Relaxed structures from a DFT study of an adlayer of C6H6 on Ru(10-15)

They can include metastable forms and reference structures, such as a clean host or a free molecule. Learned potentials proposed many of the starting structures, and made any amorphous part.

A slab (C18H18Ru80), relaxed in rev-vdW-DF2 with the first 40 atoms held:
116
Lattice="12.5651 0 0 -1.1695 10.7792 0 0 0 25" pbc="T T F"
Ru 6.883 0.747 6
Ru 6.591 3.442 6
Ru 6.299 6.136 6
Ru 6.006 8.831 6
Ru 0.308 0.034 6.134
Ru 0.016 2.728 6.134
Ru -0.276 5.423 6.134
Ru -0.569 8.118 6.134
Ru 4.544 1.856 6.803
Ru 4.252 4.551 6.803
Ru 3.96 7.246 6.803
Ru 3.667 9.941 6.803
Ru 10.535 1.143 6.937
Ru 10.242 3.838 6.937
Ru 9.95 6.533 6.937
Ru 9.657 9.227 6.937
Ru 2.498 0.271 7.607
Ru 2.205 2.966 7.607
Ru 1.913 5.661 7.607
Ru 1.621 8.355 7.607
Ru 8.196 2.252 7.741
Ru 7.903 4.947 7.741
Ru 7.611 7.642 7.741
Ru 7.318 10.337 7.741
Ru 0.159 1.381 8.411
Ru -0.134 4.075 8.411
Ru -0.426 6.77 8.411
Ru -0.718 9.465 8.411
Ru 6.149 0.667 8.544
Ru 5.857 3.362 8.544
Ru 5.564 6.057 8.544
Ru 5.272 8.752 8.544
Ru 10.385 2.49 9.214
Ru 10.092 5.185 9.214
Ru 9.8 7.88 9.214
Ru 9.508 10.574 9.214
Ru 3.81 1.777 9.348
Ru 3.518 4.471 9.348
Ru 3.225 7.166 9.348
Ru 2.933 9.861 9.348
Ru 8.357 0.915 10.014
Ru 8.08 3.603 10.007
Ru 7.772 6.289 10.016
Ru 7.461 8.989 10.018
Ru 1.763 0.189 10.124
Ru 1.476 2.885 10.121
Ru 1.185 5.582 10.122
Ru 0.884 8.278 10.123
Ru 5.993 2.006 10.772
Ru 5.7 4.719 10.772
Ru 5.415 7.414 10.792
Ru 5.124 10.09 10.795
Ru 11.972 1.307 10.931
Ru 11.39 6.682 10.932
Ru 11.111 9.385 10.924
Ru 11.665 3.994 10.965
Ru 3.924 0.409 11.645
Ru 3.634 3.122 11.635
Ru 3.334 5.821 11.643
Ru 3.039 8.521 11.601
Ru 9.047 7.814 11.71
Ru 8.759 10.478 11.709
Ru 9.611 2.383 11.856
Ru 9.312 5.124 11.857
Ru 1.59 1.562 12.314
Ru 1.315 4.229 12.326
Ru 1.017 6.903 12.316
Ru 7.551 0.81 12.44
Ru 7.244 3.515 12.436
Ru 6.958 6.22 12.443
Ru 0.707 9.619 12.443
Ru 6.719 8.906 12.584
Ru 11.952 2.665 13.109
Ru 11.66 5.352 13.109
Ru 11.259 8.027 13.121
Ru 10.969 10.745 13.12
Ru 5.258 1.965 13.207
Ru 4.976 4.598 13.211
Ru 4.651 7.249 13.287
Ru 4.372 10.105 13.295
C 9.219 2.468 14.113
C 8.948 4.954 14.115
C 8.299 3.626 14.255
H 8.749 1.518 14.429
H 8.284 5.779 14.43
H 2.8 0.162 14.749
C 10.572 2.605 14.705
C 10.298 5.113 14.704
C 6.987 8.206 14.749
H 1.864 8.466 14.744
C 0.867 8.909 14.697
C 0.734 10.319 14.691
H 7.998 7.798 14.828
C 6.849 9.625 14.753
H 7.761 10.222 14.83
C 0.618 0.152 15.023
C 11.07 3.928 15.007
C -0.274 8.064 15.034
H 7.568 3.546 15.082
C 5.86 7.354 15.127
C 5.577 10.238 15.134
C 11.009 8.662 15.263
C 10.872 10.101 15.265
H 0.636 1.177 15.401
H 10.905 1.791 15.359
H 10.447 5.981 15.358
H -0.059 7.064 15.417
C 4.59 7.956 15.393
C 4.449 9.397 15.395
H 6.767 0.473 15.541
H 6.08 6.362 15.53
H 10.217 8.077 15.738
H 9.986 10.524 15.746
H 11.865 4.015 15.751
H 3.818 7.364 15.893
H 3.577 9.824 15.898

A slab (C18H18Ru80), relaxed in rev-vdW-DF2 with the first 40 atoms held:
116
Lattice="12.5651 0 0 -1.1695 10.7792 0 0 0 25" pbc="T T F"
Ru 6.883 0.747 6
Ru 6.591 3.442 6
Ru 6.299 6.136 6
Ru 6.006 8.831 6
Ru 0.308 0.034 6.134
Ru 0.016 2.728 6.134
Ru -0.276 5.423 6.134
Ru -0.569 8.118 6.134
Ru 4.544 1.856 6.803
Ru 4.252 4.551 6.803
Ru 3.96 7.246 6.803
Ru 3.667 9.941 6.803
Ru 10.535 1.143 6.937
Ru 10.242 3.838 6.937
Ru 9.95 6.533 6.937
Ru 9.657 9.227 6.937
Ru 2.498 0.271 7.607
Ru 2.205 2.966 7.607
Ru 1.913 5.661 7.607
Ru 1.621 8.355 7.607
Ru 8.196 2.252 7.741
Ru 7.903 4.947 7.741
Ru 7.611 7.642 7.741
Ru 7.318 10.337 7.741
Ru 0.159 1.381 8.411
Ru -0.134 4.075 8.411
Ru -0.426 6.77 8.411
Ru -0.718 9.465 8.411
Ru 6.149 0.667 8.544
Ru 5.857 3.362 8.544
Ru 5.564 6.057 8.544
Ru 5.272 8.752 8.544
Ru 10.385 2.49 9.214
Ru 10.092 5.185 9.214
Ru 9.8 7.88 9.214
Ru 9.508 10.574 9.214
Ru 3.81 1.777 9.348
Ru 3.518 4.471 9.348
Ru 3.225 7.166 9.348
Ru 2.933 9.861 9.348
Ru 8.341 0.905 9.992
Ru 8.048 3.601 10.007
Ru 7.759 6.294 10.017
Ru 7.466 8.989 10.004
Ru 1.774 0.191 10.134
Ru 1.479 2.884 10.133
Ru 1.182 5.577 10.126
Ru 0.889 8.279 10.127
Ru 6.008 2.02 10.784
Ru 5.714 4.706 10.772
Ru 5.42 7.408 10.775
Ru 5.132 10.098 10.78
Ru 11.978 1.3 10.927
Ru 11.681 3.98 10.94
Ru 11.398 6.689 10.937
Ru 11.094 9.395 10.939
Ru 3.628 3.128 11.646
Ru 3.343 5.821 11.604
Ru 3.058 8.496 11.638
Ru 3.935 0.428 11.656
Ru 9.613 2.418 11.703
Ru 9.341 5.105 11.712
Ru 9.051 7.796 11.711
Ru 8.739 10.478 11.702
Ru 1.594 1.532 12.326
Ru 1.303 4.213 12.313
Ru 0.713 9.637 12.313
Ru 1.019 6.924 12.422
Ru 6.685 8.928 12.448
Ru 7.544 0.82 12.452
Ru 7.27 3.498 12.451
Ru 7.019 6.212 12.564
Ru 11.584 5.333 13.128
Ru 11.296 8.051 13.127
Ru 5.319 1.908 13.216
Ru 11.864 2.642 13.158
Ru 4.434 10.054 13.207
Ru 10.989 10.737 13.156
Ru 4.967 4.562 13.28
Ru 4.69 7.403 13.285
H 9.297 2.242 14.603
C 1.31 6.231 14.639
C 1.168 7.632 14.639
H 8.396 10.559 14.601
C 10.464 0.395 14.704
C 10.307 1.836 14.704
C 7.347 5.518 14.721
H 2.305 5.786 14.674
C 7.203 6.938 14.726
H 2.057 8.268 14.686
H 8.354 5.097 14.773
H 8.105 7.553 14.778
C 0.174 5.391 14.986
C -0.118 8.224 14.984
C 6.223 4.666 15.107
C 5.931 7.543 15.118
C 0.25 0.649 15.224
C 0.091 2.094 15.225
C 10.48 10.608 15.248
C 11.342 2.643 15.251
C 11.459 5.967 15.261
C 11.313 7.397 15.263
H 0.418 4.414 15.383
C 4.956 5.261 15.391
C 4.811 6.702 15.394
H -0.08 9.23 15.383
H 6.45 3.668 15.49
H 5.949 8.563 15.506
H 1.213 0.262 15.562
H 0.949 2.679 15.563
H 11.116 3.605 15.695
H 10.468 9.618 15.687
H 10.687 5.391 15.777
H 10.441 7.802 15.782
H 4.195 4.666 15.905
H 3.942 7.127 15.905

A slab (C18H18Ru80), relaxed in rev-vdW-DF2 with the first 40 atoms held:
116
Lattice="12.5651 0 0 -1.1695 10.7792 0 0 0 25" pbc="T T F"
Ru 6.883 0.747 6
Ru 6.591 3.442 6
Ru 6.299 6.136 6
Ru 6.006 8.831 6
Ru 0.308 0.034 6.134
Ru 0.016 2.728 6.134
Ru -0.276 5.423 6.134
Ru -0.569 8.118 6.134
Ru 4.544 1.856 6.803
Ru 4.252 4.551 6.803
Ru 3.96 7.246 6.803
Ru 3.667 9.941 6.803
Ru 10.535 1.143 6.937
Ru 10.242 3.838 6.937
Ru 9.95 6.533 6.937
Ru 9.657 9.227 6.937
Ru 2.498 0.271 7.607
Ru 2.205 2.966 7.607
Ru 1.913 5.661 7.607
Ru 1.621 8.355 7.607
Ru 8.196 2.252 7.741
Ru 7.903 4.947 7.741
Ru 7.611 7.642 7.741
Ru 7.318 10.337 7.741
Ru 0.159 1.381 8.411
Ru -0.134 4.075 8.411
Ru -0.426 6.77 8.411
Ru -0.718 9.465 8.411
Ru 6.149 0.667 8.544
Ru 5.857 3.362 8.544
Ru 5.564 6.057 8.544
Ru 5.272 8.752 8.544
Ru 10.385 2.49 9.214
Ru 10.092 5.185 9.214
Ru 9.8 7.88 9.214
Ru 9.508 10.574 9.214
Ru 3.81 1.777 9.348
Ru 3.518 4.471 9.348
Ru 3.225 7.166 9.348
Ru 2.933 9.861 9.348
Ru 8.364 0.907 10.018
Ru 8.063 3.589 10.02
Ru 7.756 6.294 10.02
Ru 7.478 9.003 10.018
Ru 1.772 0.19 10.117
Ru 1.479 2.888 10.117
Ru 1.179 5.585 10.117
Ru 0.889 8.272 10.118
Ru 5.995 2.032 10.776
Ru 5.708 4.707 10.772
Ru 5.416 7.408 10.776
Ru 5.116 10.084 10.776
Ru 11.686 3.984 10.939
Ru 11.402 6.69 10.93
Ru 11.099 9.394 10.938
Ru 11.963 1.299 10.965
Ru 3.934 0.424 11.629
Ru 3.631 3.129 11.634
Ru 3.337 5.827 11.596
Ru 3.05 8.493 11.638
Ru 9.339 5.117 11.71
Ru 9.053 7.785 11.708
Ru 9.619 2.429 11.846
Ru 8.745 10.469 11.845
Ru 1.616 1.535 12.324
Ru 1.323 4.212 12.308
Ru 0.729 9.646 12.306
Ru 7.227 3.536 12.448
Ru 1.013 6.922 12.442
Ru 6.652 8.883 12.444
Ru 7.478 0.816 12.505
Ru 7.005 6.212 12.572
Ru 12.013 2.672 13.127
Ru 11.571 5.337 13.126
Ru 11.28 8.049 13.124
Ru 11.134 10.744 13.127
Ru 5.261 1.916 13.21
Ru 4.378 10.033 13.208
Ru 4.941 4.567 13.279
Ru 4.663 7.395 13.287
C 9.075 0.993 13.97
C 9.61 2.304 14.231
C 8.696 10.595 14.223
H 7.949 0.878 14.301
H 8.883 3.098 14.43
H 8.142 9.673 14.428
C 7.312 5.517 14.725
H 2.21 5.792 14.727
C 1.212 6.23 14.682
C 7.168 6.938 14.729
C 1.067 7.637 14.681
H 1.959 8.268 14.735
H 8.325 5.114 14.806
H 8.077 7.538 14.809
C 10.899 2.442 14.889
C 9.987 10.719 14.882
C 0.077 5.377 15.022
C -0.221 8.238 15.019
C 11.694 1.259 15.123
C 6.189 4.662 15.11
C 5.895 7.543 15.121
C 11.358 5.962 15.268
C 11.209 7.4 15.268
H 0.31 4.381 15.403
C 4.92 5.258 15.39
C 4.774 6.699 15.392
H -0.2 9.261 15.397
H 6.413 3.668 15.504
H 5.912 8.56 15.521
H 10.297 9.906 15.542
H 11.037 3.298 15.554
H -0.027 1.344 15.809
H 10.576 5.372 15.755
H 10.323 7.816 15.756
H 4.158 4.662 15.902
H 3.905 7.124 15.904

A slab (C18H18Ru80), relaxed in rev-vdW-DF2 with the first 40 atoms held:
116
Lattice="12.5651 0 0 -1.1695 10.7792 0 0 0 25" pbc="T T F"
Ru 6.883 0.747 6
Ru 6.591 3.442 6
Ru 6.299 6.136 6
Ru 6.006 8.831 6
Ru 0.308 0.034 6.134
Ru 0.016 2.728 6.134
Ru -0.276 5.423 6.134
Ru -0.569 8.118 6.134
Ru 4.544 1.856 6.803
Ru 4.252 4.551 6.803
Ru 3.96 7.246 6.803
Ru 3.667 9.941 6.803
Ru 10.535 1.143 6.937
Ru 10.242 3.838 6.937
Ru 9.95 6.533 6.937
Ru 9.657 9.227 6.937
Ru 2.498 0.271 7.607
Ru 2.205 2.966 7.607
Ru 1.913 5.661 7.607
Ru 1.621 8.355 7.607
Ru 8.196 2.252 7.741
Ru 7.903 4.947 7.741
Ru 7.611 7.642 7.741
Ru 7.318 10.337 7.741
Ru 0.159 1.381 8.411
Ru -0.134 4.075 8.411
Ru -0.426 6.77 8.411
Ru -0.718 9.465 8.411
Ru 6.149 0.667 8.544
Ru 5.857 3.362 8.544
Ru 5.564 6.057 8.544
Ru 5.272 8.752 8.544
Ru 10.385 2.49 9.214
Ru 10.092 5.185 9.214
Ru 9.8 7.88 9.214
Ru 9.508 10.574 9.214
Ru 3.81 1.777 9.348
Ru 3.518 4.471 9.348
Ru 3.225 7.166 9.348
Ru 2.933 9.861 9.348
Ru 8.364 0.907 10.018
Ru 8.063 3.59 10.02
Ru 7.756 6.294 10.02
Ru 7.478 9.003 10.018
Ru 1.772 0.19 10.116
Ru 1.479 2.888 10.117
Ru 1.179 5.584 10.118
Ru 0.889 8.272 10.118
Ru 5.994 2.032 10.776
Ru 5.708 4.707 10.772
Ru 5.416 7.408 10.776
Ru 5.117 10.085 10.776
Ru 11.687 3.983 10.94
Ru 11.403 6.69 10.93
Ru 11.099 9.393 10.938
Ru 11.963 1.298 10.965
Ru 3.934 0.424 11.629
Ru 3.632 3.129 11.635
Ru 3.337 5.827 11.596
Ru 3.05 8.494 11.638
Ru 9.34 5.117 11.71
Ru 9.053 7.785 11.708
Ru 9.619 2.429 11.845
Ru 8.745 10.469 11.846
Ru 1.617 1.535 12.324
Ru 1.324 4.212 12.308
Ru 0.729 9.646 12.306
Ru 7.227 3.536 12.448
Ru 1.013 6.922 12.442
Ru 6.652 8.882 12.444
Ru 7.478 0.817 12.504
Ru 7.006 6.212 12.572
Ru 12.014 2.67 13.128
Ru 11.572 5.336 13.126
Ru 11.281 8.047 13.125
Ru 11.134 10.742 13.126
Ru 5.261 1.916 13.21
Ru 4.378 10.034 13.208
Ru 4.943 4.568 13.28
Ru 4.663 7.396 13.287
C 9.076 0.995 13.97
C 9.618 2.303 14.232
C 8.691 10.592 14.221
H 7.951 0.886 14.302
H 8.895 3.101 14.43
H 8.131 9.674 14.429
C 7.317 5.52 14.723
H 2.215 5.792 14.725
C 1.216 6.227 14.681
C 7.174 6.941 14.725
C 1.069 7.634 14.682
H 1.959 8.267 14.736
H 8.329 5.116 14.804
H 8.085 7.54 14.803
C 10.906 2.434 14.892
C 9.983 10.709 14.878
C 0.083 5.372 15.02
C -0.221 8.231 15.02
C 11.696 1.246 15.122
C 6.192 4.668 15.11
C 5.903 7.549 15.117
C 11.363 5.953 15.268
C 11.211 7.391 15.269
H 0.319 4.375 15.398
C 4.924 5.266 15.389
C 4.781 6.708 15.392
H -0.204 9.254 15.401
H 6.415 3.674 15.505
H 5.922 8.567 15.515
H 10.291 9.892 15.535
H 11.048 3.286 15.561
H -0.024 1.326 15.808
H 10.583 5.361 15.756
H 10.324 7.804 15.758
H 4.161 4.672 15.901
H 3.915 7.135 15.907

A slab (C24H24Ru80), relaxed in rev-vdW-DF2 with the first 40 atoms held:
128
Lattice="12.5651 0 0 -1.1695 10.7792 0 0 0 25" pbc="T T F"
Ru 6.883 0.747 6
Ru 6.591 3.442 6
Ru 6.299 6.136 6
Ru 6.006 8.831 6
Ru 0.308 0.034 6.134
Ru 0.016 2.728 6.134
Ru -0.276 5.423 6.134
Ru -0.569 8.118 6.134
Ru 4.544 1.856 6.803
Ru 4.252 4.551 6.803
Ru 3.96 7.246 6.803
Ru 3.667 9.941 6.803
Ru 10.535 1.143 6.937
Ru 10.242 3.838 6.937
Ru 9.95 6.533 6.937
Ru 9.657 9.227 6.937
Ru 2.498 0.271 7.607
Ru 2.205 2.966 7.607
Ru 1.913 5.661 7.607
Ru 1.621 8.355 7.607
Ru 8.196 2.252 7.741
Ru 7.903 4.947 7.741
Ru 7.611 7.642 7.741
Ru 7.318 10.337 7.741
Ru 0.159 1.381 8.411
Ru -0.134 4.075 8.411
Ru -0.426 6.77 8.411
Ru -0.718 9.465 8.411
Ru 6.149 0.667 8.544
Ru 5.857 3.362 8.544
Ru 5.564 6.057 8.544
Ru 5.272 8.752 8.544
Ru 10.385 2.49 9.214
Ru 10.092 5.185 9.214
Ru 9.8 7.88 9.214
Ru 9.508 10.574 9.214
Ru 3.81 1.777 9.348
Ru 3.518 4.471 9.348
Ru 3.225 7.166 9.348
Ru 2.933 9.861 9.348
Ru 8.355 0.917 10.026
Ru 8.076 3.603 10.025
Ru 7.772 6.285 10.028
Ru 7.461 8.988 10.011
Ru 1.768 0.181 10.131
Ru 1.475 2.888 10.116
Ru 1.188 5.589 10.122
Ru 0.884 8.273 10.12
Ru 5.974 2.011 10.781
Ru 5.686 4.711 10.779
Ru 5.414 7.405 10.78
Ru 5.123 10.099 10.778
Ru 11.973 1.303 10.939
Ru 11.395 6.679 10.93
Ru 11.108 9.388 10.925
Ru 11.662 3.993 10.969
Ru 3.923 0.408 11.633
Ru 3.627 3.121 11.58
Ru 3.339 5.828 11.627
Ru 3.04 8.522 11.608
Ru 9.051 7.815 11.706
Ru 8.762 10.474 11.7
Ru 9.622 2.372 11.848
Ru 9.312 5.129 11.857
Ru 1.593 1.554 12.307
Ru 1.306 4.244 12.313
Ru 1.015 6.909 12.321
Ru 7.241 3.504 12.445
Ru 0.702 9.615 12.445
Ru 7.516 0.819 12.455
Ru 6.937 6.206 12.457
Ru 6.721 8.906 12.548
Ru 11.963 2.657 13.106
Ru 11.659 5.348 13.114
Ru 11.237 8.011 13.119
Ru 10.984 10.735 13.133
Ru 5.183 1.957 13.326
Ru 4.911 4.607 13.321
Ru 4.669 7.29 13.276
Ru 4.387 10.076 13.284
C 9.31 2.439 14.1
C 8.998 4.922 14.102
C 8.373 3.583 14.222
H 8.845 1.483 14.401
H 8.311 5.728 14.423
H 2.303 1.902 14.554
H 2.125 4.339 14.58
C 3.231 2.459 14.726
C 10.641 2.589 14.733
C 3.123 3.9 14.733
C 10.329 5.093 14.726
H 8.104 7.776 14.737
H 1.777 8.194 14.746
C 7.106 8.214 14.677
C 0.798 8.681 14.725
C 7.003 9.634 14.664
C 0.731 10.095 14.693
H 7.926 10.214 14.72
H 1.664 10.646 14.779
C 11.117 3.921 15.033
C -0.529 10.768 15.037
H 7.682 3.49 15.068
C 5.963 7.401 15.075
C -0.371 7.896 15.065
C 5.749 10.272 15.05
C 4.337 1.82 15.337
C 10.931 8.544 15.261
C 10.858 9.988 15.263
H 6.973 0.514 15.419
H 10.977 1.779 15.391
C 4.129 4.677 15.356
H 10.445 5.953 15.393
H -0.204 6.881 15.43
C 4.718 8.033 15.378
C 4.615 9.469 15.384
H 0.696 0.992 15.465
C 5.515 2.607 15.478
C 5.407 4.062 15.477
H 6.175 6.415 15.479
H 10.107 7.992 15.721
H 9.992 10.45 15.746
H 4.258 0.823 15.762
H 11.908 4.021 15.78
H 3.909 5.659 15.762
H 6.226 4.617 15.94
H 3.953 7.489 15.938
H 6.385 2.176 15.978
H 3.793 9.901 15.96

A slab (C24H24Ru80), relaxed in rev-vdW-DF2 with the first 40 atoms held:
128
Lattice="12.5651 0 0 -1.1695 10.7792 0 0 0 25" pbc="T T F"
Ru 6.883 0.747 6
Ru 6.591 3.442 6
Ru 6.299 6.136 6
Ru 6.006 8.831 6
Ru 0.308 0.034 6.134
Ru 0.016 2.728 6.134
Ru -0.276 5.423 6.134
Ru -0.569 8.118 6.134
Ru 4.544 1.856 6.803
Ru 4.252 4.551 6.803
Ru 3.96 7.246 6.803
Ru 3.667 9.941 6.803
Ru 10.535 1.143 6.937
Ru 10.242 3.838 6.937
Ru 9.95 6.533 6.937
Ru 9.657 9.227 6.937
Ru 2.498 0.271 7.607
Ru 2.205 2.966 7.607
Ru 1.913 5.661 7.607
Ru 1.621 8.355 7.607
Ru 8.196 2.252 7.741
Ru 7.903 4.947 7.741
Ru 7.611 7.642 7.741
Ru 7.318 10.337 7.741
Ru 0.159 1.381 8.411
Ru -0.134 4.075 8.411
Ru -0.426 6.77 8.411
Ru -0.718 9.465 8.411
Ru 6.149 0.667 8.544
Ru 5.857 3.362 8.544
Ru 5.564 6.057 8.544
Ru 5.272 8.752 8.544
Ru 10.385 2.49 9.214
Ru 10.092 5.185 9.214
Ru 9.8 7.88 9.214
Ru 9.508 10.574 9.214
Ru 3.81 1.777 9.348
Ru 3.518 4.471 9.348
Ru 3.225 7.166 9.348
Ru 2.933 9.861 9.348
Ru 8.343 0.908 10.014
Ru 8.044 3.601 10.012
Ru 7.757 6.296 10.013
Ru 7.469 8.991 10.006
Ru 1.772 0.189 10.131
Ru 1.478 2.886 10.13
Ru 1.191 5.585 10.135
Ru 0.894 8.27 10.127
Ru 5.992 2.014 10.783
Ru 5.701 4.717 10.787
Ru 5.422 7.396 10.757
Ru 5.125 10.113 10.758
Ru 11.974 1.308 10.941
Ru 11.684 3.993 10.932
Ru 11.392 6.672 10.939
Ru 11.108 9.385 10.937
Ru 3.934 0.422 11.644
Ru 3.627 3.126 11.607
Ru 3.055 8.519 11.616
Ru 9.621 2.395 11.697
Ru 9.322 5.118 11.699
Ru 3.344 5.826 11.652
Ru 9.058 7.806 11.7
Ru 8.766 10.491 11.696
Ru 1.588 1.552 12.306
Ru 1.296 4.233 12.318
Ru 1.008 6.904 12.319
Ru 7.244 3.519 12.442
Ru 0.727 9.614 12.428
Ru 7.546 0.841 12.455
Ru 6.967 6.204 12.457
Ru 6.744 8.92 12.523
Ru 11.283 8.02 13.128
Ru 11.017 10.742 13.134
Ru 11.882 2.646 13.164
Ru 11.578 5.331 13.169
Ru 5.252 1.97 13.32
Ru 4.983 4.629 13.321
Ru 4.705 7.305 13.265
Ru 4.421 10.081 13.265
H 9.199 2.437 14.465
H 8.929 4.907 14.485
C 10.092 3.053 14.614
C 9.933 4.495 14.625
C 7.245 8.283 14.62
C 7.092 9.699 14.615
C 0.888 10.218 14.642
H 2.977 0.02 14.694
H 8.253 7.864 14.661
H 1.971 8.342 14.69
C 0.986 8.814 14.661
H 7.988 10.324 14.653
H 2.708 1.944 14.872
C 3.637 2.508 14.94
H 2.535 4.405 14.896
C 0.786 0.077 14.983
C 3.529 3.956 14.954
C 6.13 7.436 15.02
C -0.171 8.013 15.009
C 5.821 10.288 15.019
C 11.248 2.477 15.214
C 10.94 5.298 15.228
C -0.154 3.298 15.273
C -0.312 4.745 15.274
C 4.867 8.018 15.349
C 11.129 8.628 15.266
C 4.714 9.45 15.35
C 11.026 10.061 15.265
H 7.024 0.518 15.412
H 0.839 1.083 15.388
C 4.811 1.88 15.44
C 6.001 2.663 15.369
C 5.895 4.115 15.368
H 6.385 6.458 15.411
H 0.039 7.03 15.406
C 4.613 4.724 15.456
H 11.217 1.482 15.641
H 6.956 2.257 15.707
H 0.773 2.905 15.695
H 6.789 4.665 15.671
H 0.517 5.327 15.683
H 10.692 6.258 15.667
H 10.339 8.076 15.782
H 10.174 10.488 15.798
H 4.787 0.896 15.899
H 4.461 5.696 15.907
H 4.133 7.453 15.93
H 3.876 9.85 15.928

A slab (C24H24Ru80), relaxed in rev-vdW-DF2 with the first 40 atoms held:
128
Lattice="12.5651 0 0 -1.1695 10.7792 0 0 0 25" pbc="T T F"
Ru 6.883 0.747 6
Ru 6.591 3.442 6
Ru 6.299 6.136 6
Ru 6.006 8.831 6
Ru 0.308 0.034 6.134
Ru 0.016 2.728 6.134
Ru -0.276 5.423 6.134
Ru -0.569 8.118 6.134
Ru 4.544 1.856 6.803
Ru 4.252 4.551 6.803
Ru 3.96 7.246 6.803
Ru 3.667 9.941 6.803
Ru 10.535 1.143 6.937
Ru 10.242 3.838 6.937
Ru 9.95 6.533 6.937
Ru 9.657 9.227 6.937
Ru 2.498 0.271 7.607
Ru 2.205 2.966 7.607
Ru 1.913 5.661 7.607
Ru 1.621 8.355 7.607
Ru 8.196 2.252 7.741
Ru 7.903 4.947 7.741
Ru 7.611 7.642 7.741
Ru 7.318 10.337 7.741
Ru 0.159 1.381 8.411
Ru -0.134 4.075 8.411
Ru -0.426 6.77 8.411
Ru -0.718 9.465 8.411
Ru 6.149 0.667 8.544
Ru 5.857 3.362 8.544
Ru 5.564 6.057 8.544
Ru 5.272 8.752 8.544
Ru 10.385 2.49 9.214
Ru 10.092 5.185 9.214
Ru 9.8 7.88 9.214
Ru 9.508 10.574 9.214
Ru 3.81 1.777 9.348
Ru 3.518 4.471 9.348
Ru 3.225 7.166 9.348
Ru 2.933 9.861 9.348
Ru 8.364 0.909 10.029
Ru 8.066 3.59 10.028
Ru 7.757 6.293 10.01
Ru 7.479 9.004 10.033
Ru 1.77 0.192 10.113
Ru 1.481 2.893 10.117
Ru 1.182 5.579 10.118
Ru 0.894 8.265 10.124
Ru 5.98 2.025 10.781
Ru 5.707 4.697 10.764
Ru 5.415 7.413 10.757
Ru 5.097 10.081 10.781
Ru 11.691 3.984 10.932
Ru 11.403 6.693 10.931
Ru 11.099 9.391 10.948
Ru 11.96 1.3 10.968
Ru 3.922 0.425 11.586
Ru 3.637 3.13 11.632
Ru 3.34 5.826 11.607
Ru 3.048 8.496 11.636
Ru 9.349 5.121 11.702
Ru 9.059 7.779 11.698
Ru 9.614 2.436 11.847
Ru 8.739 10.473 11.856
Ru 1.601 1.543 12.309
Ru 1.321 4.213 12.314
Ru 0.722 9.639 12.299
Ru 7.489 0.798 12.443
Ru 1.01 6.918 12.445
Ru 7.221 3.522 12.455
Ru 7.015 6.207 12.531
Ru 6.617 8.877 12.457
Ru 11.992 2.668 13.13
Ru 11.55 5.322 13.122
Ru 11.299 8.041 13.137
Ru 11.142 10.742 13.135
Ru 5.226 1.919 13.321
Ru 4.97 4.597 13.269
Ru 4.681 7.368 13.277
Ru 4.318 10.035 13.331
C 9.125 0.828 13.967
H 8.03 0.616 14.239
C 9.558 2.192 14.181
C 8.809 10.504 14.295
H 8.76 2.905 14.424
H 8.342 9.529 14.448
C 7.457 5.505 14.638
C 7.371 6.928 14.62
H 2.581 1.684 14.7
H 8.451 5.056 14.697
H 2.135 5.55 14.732
C 1.156 6.034 14.706
C 1.084 7.446 14.683
H 8.304 7.494 14.675
H 1.569 10.024 14.667
C 3.575 1.238 14.824
H 2.015 8.005 14.757
C 2.504 10.571 14.813
C 10.827 2.429 14.859
C 10.083 10.73 14.945
C -0.012 5.246 15.048
C 6.127 7.582 15.012
C -0.177 8.113 15.024
C 11.697 1.312 15.139
C 6.307 4.71 15.05
C 11.291 5.89 15.267
C 11.212 7.333 15.269
C 4.616 2.004 15.41
H 0.17 4.237 15.422
C 5.071 5.358 15.357
C 4.986 6.798 15.365
H 6.198 8.604 15.376
H -0.116 9.122 15.437
C 3.624 9.925 15.393
C 5.894 1.377 15.454
H 10.887 3.305 15.508
H 6.513 3.73 15.47
C 4.818 10.701 15.462
H 10.459 9.956 15.619
H 10.476 5.337 15.742
H -0.036 1.474 15.829
H 6.754 1.923 15.85
H 4.429 2.984 15.834
H 10.354 7.793 15.768
H 3.549 8.936 15.836
H 4.305 4.826 15.93
H 5.714 10.274 15.917
H 4.188 7.239 15.968
